Relaxed structures from a DFT study of Cr on Mo's site at the stacking fault on (110) in MoSi2 (I4/mmm)

They can include metastable forms and reference structures, such as a clean host or a free molecule. Learned potentials proposed many of the starting structures, and made any amorphous part.

A guest at one site (CrMo43Si88), relaxed in r2SCAN:
132
Lattice="9.035 0 0 4.4965 7.8366 0 -2.2587 0 24.8242" pbc="T T T"
Si 1.115 0.645 1.18
Si 5.632 0.645 1.18
Mo 3.383 1.959 1.181
Mo 7.9 1.959 1.181
Si 5.651 3.272 1.18
Si 10.169 3.273 1.179
Si 3.363 4.563 1.179
Si 7.88 4.563 1.18
Mo 5.631 5.877 1.181
Mo 10.149 5.877 1.18
Si 7.9 7.191 1.179
Si 12.418 7.191 1.18
Mo 0.001 0 3.449
Si 2.27 1.314 3.449
Si 6.787 1.314 3.446
Si 4.496 2.603 3.449
Si 9.014 2.603 3.446
Mo 2.248 3.919 3.448
Mo 6.765 3.917 3.449
Si 4.518 5.232 3.445
Si 9.035 5.232 3.446
Si 6.745 6.522 3.445
Si 11.263 6.522 3.446
Mo 9.015 7.836 3.448
Si 1.116 0.646 5.72
Si 5.63 0.645 5.71
Mo 3.383 1.959 5.722
Mo 7.901 1.959 5.717
Si 5.65 3.271 5.72
Si 10.172 3.272 5.71
Si 3.362 4.561 5.709
Si 7.876 4.56 5.711
Mo 5.631 5.877 5.716
Mo 10.149 5.877 5.719
Si 7.901 7.193 5.709
Si 12.422 7.194 5.711
Mo 0.006 0.003 7.99
Mo 4.517 0.002 7.987
Si 2.289 1.321 8.016
Si 6.789 1.31 7.974
Si 4.478 2.596 8.016
Si 9.012 2.608 7.975
Mo 2.249 3.915 7.987
Mo 6.76 3.914 7.99
Si 4.518 5.23 7.97
Si 9.035 5.228 7.974
Si 6.745 6.524 7.97
Si 11.263 6.526 7.974
Si 1.179 0.661 10.22
Si 5.634 0.662 10.215
Cr 3.383 1.959 10.212
Mo 7.901 1.959 10.225
Si 1.132 3.256 10.214
Si 5.588 3.256 10.22
Si 3.396 4.528 10.209
Si 7.912 4.566 10.216
Mo 5.632 5.877 10.216
Mo 10.149 5.877 10.218
Si 3.351 7.189 10.216
Si 7.867 7.226 10.209
Si 7.924 0.641 12.424
Si 3.395 0.675 12.381
Mo 1.135 1.956 12.417
Mo 5.63 1.962 12.417
Si 3.37 3.244 12.381
Si 7.876 3.278 12.423
Si 5.65 4.567 12.426
Si 10.172 4.563 12.423
Mo 3.372 5.868 12.418
Mo 7.889 5.887 12.418
Si 5.612 7.189 12.426
Si 10.125 7.192 12.423
Mo 2.257 0.002 14.661
Mo 6.777 0.001 14.658
Si 0.013 1.312 14.675
Si 4.526 1.311 14.668
Si 2.239 2.609 14.669
Si 6.752 2.607 14.675
Mo 4.508 3.918 14.661
Mo 9.023 3.918 14.658
Si 2.262 5.228 14.67
Si 6.778 5.233 14.672
Si 4.483 6.523 14.672
Si 8.999 6.528 14.671
Si -1.147 0.644 16.939
Si 3.37 0.645 16.937
Mo 1.124 1.961 16.932
Mo 5.641 1.958 16.932
Si 3.395 3.275 16.937
Si 7.912 3.275 16.939
Si 1.102 4.563 16.937
Si 5.618 4.562 16.935
Mo 3.372 5.879 16.932
Mo 7.89 5.877 16.932
Si 5.644 7.194 16.935
Si 10.16 7.193 16.938
Mo 2.258 0 19.201
Mo 6.776 0 19.202
Si 0.011 1.315 19.204
Si 4.528 1.315 19.204
Si 2.237 2.605 19.204
Si 6.754 2.604 19.204
Mo 4.507 3.919 19.201
Mo 9.024 3.919 19.202
Si 2.259 5.233 19.204
Si 6.776 5.233 19.203
Si 4.486 6.523 19.203
Si 9.003 6.523 19.204
Si -1.145 0.646 21.471
Si 3.373 0.646 21.47
Mo 1.124 1.959 21.47
Mo 5.641 1.959 21.47
Si 3.393 3.273 21.47
Si 7.91 3.273 21.47
Si 1.104 4.564 21.471
Si 5.621 4.564 21.471
Mo 3.372 5.878 21.47
Mo 7.89 5.878 21.47
Si 5.641 7.192 21.471
Si 10.158 7.191 21.471
Mo 2.259 0 23.737
Mo 6.776 0 23.737
Si 0.01 1.314 23.737
Si 4.527 1.314 23.737
Si 2.238 2.604 23.737
Si 6.756 2.604 23.737
Mo 4.507 3.918 23.737
Mo 9.024 3.918 23.737
Si 2.258 5.232 23.737
Si 6.776 5.232 23.737
Si 4.486 6.523 23.737
Si 9.004 6.523 23.737

A guest at one site (CrMo43Si88), relaxed in r2SCAN:
132
Lattice="9.035 0 0 4.4965 7.8366 0 -2.2587 0 24.8242" pbc="T T T"
Si 1.114 0.645 1.184
Si 5.632 0.645 1.18
Mo 3.382 1.958 1.182
Mo 7.9 1.96 1.181
Si 5.651 3.272 1.181
Si 10.169 3.272 1.18
Si 3.363 4.564 1.18
Si 7.88 4.564 1.181
Mo 5.632 5.876 1.181
Mo 10.15 5.878 1.182
Si 7.9 7.191 1.18
Si 12.418 7.191 1.184
Mo 4.518 0 3.448
Si 6.788 1.312 3.444
Si 4.495 2.603 3.446
Si 9.015 2.602 3.444
Mo 2.249 3.918 3.448
Si 4.517 5.233 3.444
Si 9.037 5.233 3.446
Si 6.744 6.524 3.444
Mo 0 0 3.451
Si 2.266 1.312 3.453
Mo 6.766 3.918 3.451
Si 11.266 6.524 3.453
Si 1.098 0.635 5.746
Si 5.63 0.646 5.706
Mo 3.378 1.955 5.716
Mo 7.903 1.956 5.716
Si 5.653 3.272 5.712
Si 10.17 3.275 5.706
Si 3.363 4.561 5.705
Si 7.879 4.563 5.711
Mo 5.629 5.88 5.716
Mo 10.154 5.881 5.716
Si 7.902 7.19 5.706
Si 12.435 7.2 5.746
Cr 0 -0.001 7.969
Mo 4.518 -0.001 7.978
Si 2.248 1.298 7.966
Si 6.825 1.285 7.965
Si 4.497 2.607 7.966
Si 9.018 2.566 7.963
Mo 2.248 3.918 7.976
Mo 6.766 3.918 7.979
Si 9.035 5.228 7.966
Si 4.514 5.269 7.963
Si 11.285 6.538 7.966
Si 6.707 6.551 7.965
Si 1.121 0.643 10.174
Si 5.666 0.647 10.211
Mo 3.376 1.956 10.21
Mo 7.908 1.952 10.207
Si 1.104 3.271 10.211
Si 5.617 3.272 10.207
Si 3.393 4.566 10.211
Si 7.915 4.564 10.207
Mo 5.624 5.885 10.207
Mo 10.156 5.881 10.21
Si 3.377 7.193 10.173
Si 7.866 7.189 10.21
Si 3.4 0.648 12.423
Si 7.922 0.643 12.419
Mo 1.122 1.96 12.422
Mo 5.641 1.96 12.42
Si 3.361 3.27 12.424
Si 7.881 3.27 12.426
Si 5.65 4.568 12.427
Si 10.169 4.567 12.424
Mo 3.374 5.877 12.422
Mo 7.889 5.876 12.42
Si 5.609 7.194 12.418
Si 10.131 7.189 12.423
Mo 2.259 0.001 14.665
Mo 6.775 0.001 14.665
Si 0.011 1.312 14.675
Si 4.529 1.312 14.676
Si 2.234 2.607 14.675
Si 6.752 2.607 14.677
Mo 4.507 3.919 14.667
Mo 9.024 3.919 14.666
Si 2.262 5.231 14.675
Si 6.778 5.231 14.677
Si 4.484 6.525 14.675
Si 9.001 6.525 14.676
Si -1.147 0.645 16.941
Si 3.37 0.645 16.941
Mo 1.124 1.959 16.936
Mo 5.641 1.959 16.937
Si 3.394 3.275 16.942
Si 7.912 3.275 16.942
Si 1.101 4.563 16.941
Si 5.619 4.563 16.942
Mo 3.372 5.878 16.936
Mo 7.89 5.878 16.937
Si 5.643 7.193 16.941
Si 10.16 7.193 16.941
Mo 2.258 0 19.205
Mo 6.776 0 19.205
Si 0.01 1.315 19.207
Si 4.528 1.315 19.207
Si 2.237 2.604 19.207
Si 6.755 2.604 19.207
Mo 4.507 3.919 19.205
Mo 9.024 3.919 19.205
Si 2.259 5.233 19.207
Si 6.776 5.233 19.207
Si 4.485 6.523 19.207
Si 9.003 6.523 19.207
Si -1.145 0.646 21.474
Si 3.373 0.646 21.473
Mo 1.124 1.959 21.473
Mo 5.641 1.959 21.472
Si 3.393 3.273 21.474
Si 7.91 3.273 21.473
Si 1.104 4.564 21.473
Si 5.621 4.564 21.474
Mo 3.372 5.878 21.472
Mo 7.89 5.878 21.473
Si 5.641 7.192 21.473
Si 10.158 7.192 21.474
Mo 2.259 0 23.739
Mo 6.776 0 23.739
Si 0.01 1.314 23.74
Si 4.528 1.314 23.739
Si 2.238 2.604 23.74
Si 6.756 2.604 23.739
Mo 4.507 3.918 23.739
Mo 9.024 3.918 23.739
Si 2.258 5.232 23.739
Si 6.776 5.232 23.74
Si 4.486 6.523 23.739
Si 9.004 6.523 23.74

A guest at one site (CrMo43Si88), relaxed in r2SCAN:
132
Lattice="9.035 0 0 4.4965 7.8366 0 -2.2587 0 24.8242" pbc="T T T"
Si 1.118 0.647 1.19
Si 5.631 0.647 1.181
Mo 3.383 1.959 1.187
Mo 7.9 1.959 1.183
Si 5.648 3.27 1.19
Si 10.17 3.271 1.181
Si 3.364 4.562 1.181
Si 7.878 4.562 1.182
Mo 5.631 5.877 1.183
Mo 10.149 5.877 1.186
Si 7.898 7.192 1.181
Si 12.419 7.192 1.182
Mo 4.515 0.004 3.45
Si 6.787 1.312 3.443
Si 9.015 2.606 3.443
Mo 2.251 3.914 3.45
Si 4.516 5.233 3.443
Si 9.034 5.231 3.448
Si 6.747 6.521 3.443
Si 11.264 6.523 3.448
Mo 0.006 0.003 3.45
Si 2.285 1.323 3.485
Si 4.481 2.595 3.485
Mo 6.76 3.914 3.45
Si 1.134 0.657 5.702
Si 5.596 0.668 5.702
Cr 3.383 1.959 5.708
Mo 7.901 1.959 5.707
Si 10.205 3.25 5.702
Si 5.632 3.261 5.702
Si 3.365 4.521 5.702
Si 7.881 4.564 5.702
Mo 5.631 5.877 5.707
Mo 10.149 5.877 5.707
Si 7.898 7.233 5.702
Si 12.417 7.19 5.702
Si 2.288 1.321 7.918
Si 4.479 2.596 7.918
Mo 0.006 0.003 7.967
Mo 4.516 0.002 7.967
Si 6.789 1.309 7.961
Si 9.013 2.608 7.961
Mo 2.251 3.915 7.967
Mo 6.76 3.914 7.967
Si 4.517 5.23 7.96
Si 9.036 5.228 7.955
Si 6.746 6.524 7.961
Si 11.262 6.526 7.955
Si 5.661 0.648 10.21
Si 1.15 0.65 10.199
Mo 3.383 1.959 10.205
Mo 7.901 1.959 10.21
Si 1.106 3.27 10.209
Si 5.616 3.267 10.199
Si 3.393 4.564 10.209
Si 7.908 4.565 10.209
Mo 5.632 5.877 10.21
Mo 10.149 5.877 10.207
Si 3.355 7.19 10.208
Si 7.87 7.19 10.209
Si 3.402 0.649 12.424
Si 7.92 0.648 12.426
Mo 1.124 1.959 12.424
Mo 5.641 1.959 12.423
Si 3.363 3.27 12.424
Si 7.88 3.271 12.425
Si 5.651 4.564 12.423
Si 10.168 4.567 12.426
Mo 3.371 5.878 12.424
Mo 7.89 5.878 12.424
Si 5.611 7.191 12.423
Si 10.129 7.189 12.426
Mo 2.258 0.001 14.668
Mo 6.776 0.001 14.668
Si 0.012 1.312 14.678
Si 4.53 1.312 14.678
Si 2.235 2.607 14.678
Si 6.753 2.607 14.678
Mo 4.507 3.919 14.668
Mo 9.024 3.919 14.668
Si 2.261 5.23 14.679
Si 6.778 5.231 14.678
Si 4.484 6.525 14.678
Si 9.001 6.525 14.679
Si -1.147 0.644 16.944
Si 3.37 0.644 16.944
Mo 1.124 1.96 16.939
Mo 5.641 1.96 16.939
Si 3.395 3.275 16.944
Si 7.912 3.275 16.944
Si 1.101 4.563 16.944
Si 5.619 4.563 16.944
Mo 3.372 5.878 16.939
Mo 7.89 5.878 16.939
Si 5.643 7.193 16.944
Si 10.16 7.193 16.944
Mo 2.258 0 19.207
Mo 6.776 0 19.208
Si 0.011 1.315 19.21
Si 4.528 1.315 19.21
Si 2.237 2.604 19.21
Si 6.755 2.604 19.21
Mo 4.507 3.919 19.208
Mo 9.024 3.919 19.207
Si 2.259 5.233 19.21
Si 6.776 5.233 19.21
Si 4.486 6.523 19.21
Si 9.003 6.523 19.21
Si -1.144 0.646 21.476
Si 3.373 0.646 21.476
Mo 1.124 1.959 21.475
Mo 5.641 1.959 21.475
Si 3.392 3.273 21.476
Si 7.91 3.273 21.476
Si 1.104 4.564 21.476
Si 5.621 4.564 21.476
Mo 3.372 5.878 21.475
Mo 7.89 5.878 21.475
Si 5.641 7.192 21.476
Si 10.159 7.192 21.476
Mo 6.777 0 23.743
Si 0.011 1.314 23.745
Si 4.527 1.314 23.741
Si 2.237 2.604 23.745
Si 6.756 2.604 23.741
Mo 4.506 3.918 23.743
Mo 9.024 3.919 23.741
Si 2.258 5.232 23.741
Si 6.775 5.232 23.742
Si 4.486 6.523 23.741
Si 9.004 6.523 23.742
Mo 6.756 7.836 23.741

A guest at one site (CrMo43Si88), relaxed in r2SCAN:
132
Lattice="9.035 0 0 4.4965 7.8366 0 -2.2587 0 24.8242" pbc="T T T"
Si 1.137 0.658 1.175
Si 5.599 0.669 1.175
Cr 3.383 1.959 1.176
Mo 7.9 1.959 1.176
Si 10.202 3.249 1.175
Si 5.629 3.26 1.175
Si 3.367 4.523 1.175
Si 7.883 4.565 1.175
Mo 5.631 5.877 1.176
Mo 10.149 5.877 1.176
Si 7.896 7.232 1.175
Si 12.414 7.189 1.175
Mo 0.006 0.003 3.431
Mo 4.515 0.003 3.432
Si 2.285 1.323 3.392
Si 6.786 1.312 3.434
Si 4.481 2.595 3.392
Si 9.015 2.606 3.435
Mo 2.25 3.914 3.432
Mo 6.76 3.915 3.431
Si 4.516 5.233 3.434
Si 9.034 5.231 3.429
Si 6.747 6.522 3.435
Si 11.264 6.523 3.429
Si 1.116 0.646 5.687
Si 5.629 0.645 5.695
Mo 3.383 1.959 5.696
Mo 7.9 1.959 5.7
Si 5.65 3.271 5.687
Si 10.172 3.272 5.695
Si 3.362 4.56 5.695
Si 7.876 4.561 5.694
Mo 5.631 5.877 5.7
Mo 10.149 5.877 5.697
Si 7.901 7.194 5.695
Si 12.421 7.193 5.694
Mo 0.001 0 7.969
Si 2.272 1.312 7.956
Si 6.789 1.311 7.959
Si 4.494 2.606 7.956
Si 9.012 2.606 7.959
Mo 2.248 3.919 7.97
Mo 6.765 3.917 7.969
Si 4.52 5.229 7.959
Si 9.037 5.229 7.959
Si 6.743 6.525 7.959
Si 11.261 6.525 7.959
Mo 9.015 7.835 7.97
Si 1.145 0.647 10.212
Si 5.662 0.647 10.212
Mo 3.383 1.959 10.213
Mo 7.901 1.959 10.213
Si 1.105 3.271 10.212
Si 5.622 3.27 10.211
Si 3.392 4.565 10.212
Si 7.91 4.565 10.212
Mo 5.632 5.877 10.213
Mo 10.149 5.877 10.214
Si 3.353 7.189 10.211
Si 7.871 7.189 10.212
Si 3.402 0.648 12.43
Si 7.92 0.648 12.43
Mo 1.124 1.959 12.429
Mo 5.641 1.959 12.429
Si 3.363 3.271 12.43
Si 7.88 3.271 12.43
Si 5.651 4.566 12.43
Si 10.168 4.566 12.43
Mo 3.372 5.878 12.429
Mo 7.889 5.878 12.429
Si 5.611 7.189 12.43
Si 10.128 7.189 12.43
Mo 2.258 0.001 14.673
Mo 6.776 0.001 14.673
Si 0.012 1.312 14.684
Si 4.53 1.312 14.683
Si 2.235 2.607 14.684
Si 6.753 2.607 14.683
Mo 4.507 3.919 14.673
Mo 9.024 3.919 14.673
Si 2.26 5.23 14.683
Si 6.778 5.23 14.684
Si 4.484 6.525 14.683
Si 9.001 6.525 14.684
Si -1.147 0.645 16.949
Si 3.37 0.644 16.949
Mo 1.124 1.959 16.944
Mo 5.641 1.959 16.944
Si 3.394 3.274 16.95
Si 7.912 3.275 16.949
Si 1.101 4.563 16.949
Si 5.618 4.563 16.95
Mo 3.372 5.878 16.944
Mo 7.89 5.878 16.944
Si 5.643 7.193 16.949
Si 10.161 7.193 16.95
Mo 2.259 -0.001 19.212
Mo 6.777 0.001 19.213
Si 0.011 1.315 19.218
Si 4.528 1.315 19.214
Si 2.237 2.604 19.218
Si 6.755 2.604 19.214
Mo 4.506 3.918 19.213
Mo 9.024 3.919 19.212
Si 2.259 5.233 19.214
Si 6.776 5.233 19.215
Si 4.485 6.523 19.214
Si 9.003 6.523 19.215
Si -1.14 0.648 21.487
Si 3.372 0.647 21.479
Mo 1.124 1.959 21.483
Mo 5.641 1.959 21.478
Si 3.389 3.271 21.487
Si 7.911 3.271 21.479
Si 1.105 4.562 21.479
Si 5.619 4.563 21.479
Mo 3.372 5.878 21.479
Mo 7.89 5.878 21.482
Si 5.64 7.193 21.479
Si 10.16 7.192 21.479
Mo 2.257 0.004 23.744
Mo 6.782 0.003 23.745
Si 4.527 1.312 23.74
Si 6.756 2.607 23.74
Mo 4.501 3.915 23.745
Mo 9.027 3.915 23.744
Si 2.256 5.233 23.74
Si 6.774 5.231 23.745
Si 4.489 6.522 23.74
Si 9.005 6.524 23.745
Si 0.025 1.323 23.782
Si 2.223 2.595 23.782

A guest at one site (CrMo43Si88), relaxed in r2SCAN:
132
Lattice="9.035 0 0 4.4965 7.8366 0 -2.2587 0 24.8242" pbc="T T T"
Si 5.617 0.635 1.128
Si 7.916 7.199 1.128
Si 1.115 0.647 1.171
Mo 3.386 1.955 1.167
Mo 7.895 1.955 1.166
Si 5.649 3.273 1.171
Si 10.168 3.271 1.166
Si 3.365 4.564 1.166
Si 7.883 4.562 1.171
Mo 5.638 5.88 1.166
Mo 10.147 5.88 1.167
Si 12.417 7.188 1.171
Si 2.271 1.312 3.432
Si 6.783 1.311 3.423
Si 4.498 2.602 3.432
Si 9.012 2.602 3.431
Mo 2.249 3.917 3.43
Mo 6.766 3.918 3.434
Si 4.52 5.233 3.431
Si 9.034 5.233 3.432
Si 6.749 6.524 3.423
Si 11.262 6.523 3.432
Mo 4.497 7.836 3.434
Mo 9.014 7.836 3.429
Si 1.113 0.643 5.696
Si 5.629 0.643 5.693
Mo 3.383 1.959 5.701
Mo 7.9 1.958 5.7
Si 5.654 3.273 5.696
Si 10.171 3.273 5.696
Si 3.361 4.562 5.695
Si 7.878 4.562 5.696
Mo 5.632 5.877 5.7
Mo 10.149 5.876 5.701
Si 7.903 7.192 5.692
Si 12.42 7.192 5.696
Mo 0 -0.001 7.972
Mo 4.518 -0.001 7.971
Si 2.272 1.311 7.961
Si 6.789 1.311 7.961
Si 4.495 2.606 7.961
Si 9.012 2.606 7.961
Mo 2.249 3.918 7.972
Mo 6.766 3.918 7.972
Si 4.52 5.229 7.96
Si 9.038 5.229 7.961
Si 6.743 6.524 7.961
Si 11.26 6.524 7.961
Si 1.144 0.647 10.215
Si 5.662 0.647 10.214
Mo 3.384 1.959 10.216
Mo 7.901 1.959 10.216
Si 1.105 3.271 10.214
Si 5.622 3.271 10.214
Si 3.393 4.565 10.214
Si 7.91 4.565 10.215
Mo 5.632 5.877 10.216
Mo 10.149 5.877 10.216
Si 3.353 7.189 10.214
Si 7.871 7.189 10.214
Si 3.402 0.648 12.433
Si 7.92 0.648 12.433
Mo 1.124 1.959 12.431
Mo 5.641 1.959 12.431
Si 3.363 3.271 12.432
Si 7.88 3.271 12.433
Si 5.651 4.566 12.433
Si 10.168 4.566 12.433
Mo 3.372 5.877 12.431
Mo 7.889 5.878 12.431
Si 5.611 7.189 12.433
Si 10.128 7.19 12.432
Mo 2.258 0.001 14.676
Mo 6.776 0.001 14.675
Si 0.012 1.312 14.686
Si 4.529 1.312 14.686
Si 2.235 2.607 14.686
Si 6.752 2.607 14.687
Mo 4.507 3.919 14.675
Mo 9.024 3.919 14.675
Si 2.261 5.231 14.686
Si 6.778 5.231 14.686
Si 4.484 6.526 14.687
Si 9.001 6.526 14.686
Mo 1.123 1.961 16.946
Mo 5.64 1.959 16.947
Mo 3.373 5.879 16.947
Mo 7.89 5.877 16.946
Si -1.147 0.645 16.951
Si 3.37 0.644 16.955
Si 3.395 3.275 16.951
Si 7.912 3.275 16.952
Si 1.101 4.563 16.952
Si 5.618 4.563 16.951
Si 5.644 7.194 16.955
Si 10.16 7.194 16.951
Mo 2.258 0.001 19.218
Mo 6.776 0.001 19.214
Si 0.011 1.313 19.215
Si 4.524 1.313 19.224
Si 2.238 2.603 19.215
Si 6.753 2.604 19.216
Mo 4.506 3.919 19.214
Mo 9.024 3.919 19.217
Si 2.26 5.234 19.216
Si 6.775 5.235 19.215
Si 4.489 6.526 19.224
Si 9.002 6.525 19.215
Si -1.144 0.648 21.476
Si 3.357 0.637 21.519
Mo 1.126 1.956 21.48
Mo 5.635 1.956 21.481
Si 3.39 3.274 21.476
Si 7.908 3.273 21.482
Si 1.105 4.565 21.481
Si 5.623 4.564 21.476
Mo 3.378 5.882 21.481
Mo 7.887 5.882 21.48
Si 5.656 7.201 21.519
Si 10.157 7.19 21.476
Cr 2.259 0 23.736
Mo 6.776 0 23.736
Si 0.043 1.29 23.736
Si 4.505 1.301 23.736
Si 2.242 2.564 23.735
Si 6.759 2.606 23.736
Mo 4.507 3.918 23.736
Mo 9.024 3.918 23.736
Si 2.255 5.231 23.736
Si 6.771 5.273 23.736
Si 4.509 6.536 23.736
Si 8.971 6.547 23.736
